Relaxed structures: CuAu(101) on N-ended TaN(0001) (tungsten carbide structure)

The metal film is strained to fit the substrate, and the learned potential PET-MAD placed it. DFT then relaxed the substrate's upper half and the film's two nearest planes, with the rest of the film rigid.

The strained film alone (28 Au and 28 Cu atoms), relaxed in r2SCAN+rVV10:
56
Lattice="-4.3947 2.5373 0 -8.7895 -15.2238 0 0 0 26.7257" pbc="T T F"
Au -8.595 -12.884 14.441
Cu -10.793 -11.61 14.449
Au -8.59 -9.984 14.443
Au -8.59 -7.085 14.444
Au -4.196 -6.72 14.44
Au -4.183 -3.819 14.45
Cu -6.394 -2.562 14.447
Cu -1.998 -2.182 14.449
Au -4.195 -0.922 14.44
Cu -1.995 0.698 14.45
Cu -10.798 -8.723 14.453
Cu -6.399 -8.355 14.451
Cu -6.401 -5.456 14.454
Au -4.179 1.978 14.452
Cu -8.531 -14.329 16.669
Au -10.721 -13.061 16.667
Cu -8.527 -11.439 16.665
Au -10.711 -10.161 16.671
Au -6.317 -9.799 16.669
Cu -8.527 -8.538 16.666
Au -6.319 -6.9 16.669
Cu -8.526 -5.635 16.665
Cu -4.132 -5.281 16.666
Au -6.314 -4 16.672
Cu -4.136 -2.367 16.669
Au -6.327 -1.101 16.664
Au -1.92 -0.736 16.674
Cu -4.136 0.516 16.668
Au -8.187 -12.876 18.882
Cu -10.384 -11.607 18.882
Au -8.187 -9.976 18.882
Cu -10.384 -8.707 18.882
Cu -5.989 -8.345 18.882
Au -8.187 -7.076 18.882
Cu -5.989 -5.445 18.882
Au -8.187 -4.176 18.882
Au -3.792 -3.814 18.882
Cu -5.989 -2.545 18.882
Cu -1.595 -2.183 18.882
Au -3.792 -0.914 18.882
Cu -1.595 0.717 18.882
Au -3.792 1.986 18.882
Au -9.916 -13.018 21.098
Cu -12.113 -11.75 21.098
Cu -7.719 -11.387 21.098
Au -9.916 -10.118 21.098
Cu -7.719 -8.487 21.098
Au -9.916 -7.219 21.098
Au -5.521 -6.856 21.098
Cu -7.718 -5.588 21.098
Cu -3.324 -5.225 21.098
Au -5.521 -3.957 21.098
Cu -3.324 -2.325 21.098
Au -5.521 -1.057 21.098
Au -1.126 -0.694 21.098
Cu -3.324 0.574 21.098

The substrate's slab alone (36 N and 36 Ta atoms), relaxed in r2SCAN+rVV10:
72
Lattice="-4.3947 2.5373 0 -8.7895 -15.2238 0 0 0 26.7257" pbc="T T F"
Ta -10.25 -12.69 5.5
Ta -11.715 -10.152 5.5
Ta -8.785 -10.152 5.5
Ta -10.25 -7.615 5.5
Ta -7.32 -7.615 5.5
Ta -8.785 -5.078 5.5
Ta -5.855 -5.078 5.5
Ta -7.32 -2.54 5.5
Ta -4.39 -2.54 5.5
Ta -5.855 -0.003 5.5
Ta -2.925 -0.003 5.5
Ta -4.39 2.534 5.5
N -8.79 -13.531 6.962
N -10.255 -10.994 6.962
N -7.325 -10.994 6.962
N -8.79 -8.457 6.962
N -5.86 -8.457 6.962
N -7.325 -5.92 6.962
N -4.395 -5.92 6.962
N -5.86 -3.382 6.962
N -2.93 -3.382 6.962
N -4.395 -0.845 6.962
N -1.465 -0.845 6.962
N -2.93 1.692 6.962
Ta -10.254 -12.687 8.377
Ta -7.325 -12.687 8.377
Ta -8.79 -10.149 8.377
Ta -5.86 -10.149 8.377
Ta -7.325 -7.612 8.377
Ta -4.395 -7.612 8.377
Ta -5.86 -5.075 8.377
Ta -2.93 -5.075 8.377
Ta -4.395 -2.537 8.377
Ta -1.465 -2.537 8.377
Ta -2.93 0 8.377
Ta 0 0 8.377
N -8.79 -13.532 9.773
N -10.255 -10.995 9.773
N -7.325 -10.995 9.773
N -8.79 -8.457 9.773
N -5.86 -8.458 9.773
N -7.325 -5.92 9.773
N -4.395 -5.92 9.773
N -5.86 -3.383 9.773
N -2.93 -3.383 9.773
N -4.395 -0.846 9.773
N -1.465 -0.846 9.773
N -2.93 1.692 9.773
Ta -10.252 -12.687 11.346
Ta -11.717 -10.149 11.346
Ta -8.787 -10.149 11.346
Ta -10.252 -7.612 11.346
Ta -7.322 -7.612 11.346
Ta -8.787 -5.075 11.346
Ta -5.857 -5.075 11.346
Ta -7.322 -2.538 11.346
Ta -4.392 -2.538 11.346
Ta -5.857 0 11.346
Ta -2.927 0 11.346
Ta -4.392 2.537 11.346
N -8.786 -13.533 12.383
N -10.251 -10.995 12.383
N -7.321 -10.995 12.383
N -8.786 -8.458 12.383
N -5.856 -8.458 12.383
N -7.321 -5.921 12.383
N -4.391 -5.921 12.383
N -5.856 -3.384 12.383
N -2.926 -3.384 12.383
N -4.391 -0.846 12.383
N -1.462 -0.846 12.383
N -2.926 1.691 12.383

The strained film alone (28 Au and 28 Cu atoms), relaxed in r2SCAN+rVV10:
56
Lattice="-4.3947 2.5373 0 -8.7895 -15.2238 0 0 0 26.7257" pbc="T T F"
Au -8.527 -12.893 14.651
Cu -10.742 -11.637 14.707
Au -8.527 -9.993 14.651
Cu -10.742 -8.737 14.707
Cu -6.348 -8.375 14.707
Au -8.527 -7.093 14.651
Au -4.132 -6.731 14.651
Cu -6.348 -5.475 14.707
Au -4.132 -3.831 14.651
Cu -6.348 -2.575 14.707
Cu -1.953 -2.213 14.707
Au -4.132 -0.931 14.651
Cu -1.953 0.687 14.707
Au -4.132 1.969 14.651
Cu -8.293 -14.342 16.871
Au -10.495 -13.078 16.918
Cu -8.293 -11.442 16.871
Au -10.495 -10.178 16.918
Au -6.1 -9.816 16.918
Cu -8.293 -8.543 16.871
Au -6.1 -6.916 16.918
Cu -8.293 -5.643 16.871
Cu -3.898 -5.28 16.871
Au -6.1 -4.016 16.918
Cu -3.898 -2.381 16.871
Au -6.1 -1.116 16.918
Au -1.705 -0.754 16.918
Cu -3.898 0.519 16.871
Au -8.16 -12.887 19.112
Cu -10.358 -11.618 19.112
Au -8.16 -9.987 19.112
Cu -10.358 -8.718 19.112
Cu -5.963 -8.356 19.112
Au -8.16 -7.087 19.112
Cu -5.963 -5.456 19.112
Au -8.16 -4.188 19.112
Au -3.766 -3.825 19.112
Cu -5.963 -2.556 19.112
Cu -1.568 -2.194 19.112
Au -3.766 -0.925 19.112
Cu -1.568 0.706 19.112
Au -3.765 1.975 19.112
Au -9.889 -13.03 21.328
Cu -12.087 -11.761 21.328
Cu -7.692 -11.398 21.328
Au -9.889 -10.13 21.328
Cu -7.692 -8.498 21.328
Au -9.889 -7.23 21.328
Au -5.495 -6.867 21.328
Cu -7.692 -5.599 21.328
Cu -3.297 -5.236 21.328
Au -5.495 -3.968 21.328
Cu -3.297 -2.337 21.328
Au -5.495 -1.068 21.328
Au -1.1 -0.705 21.328
Cu -3.297 0.563 21.328
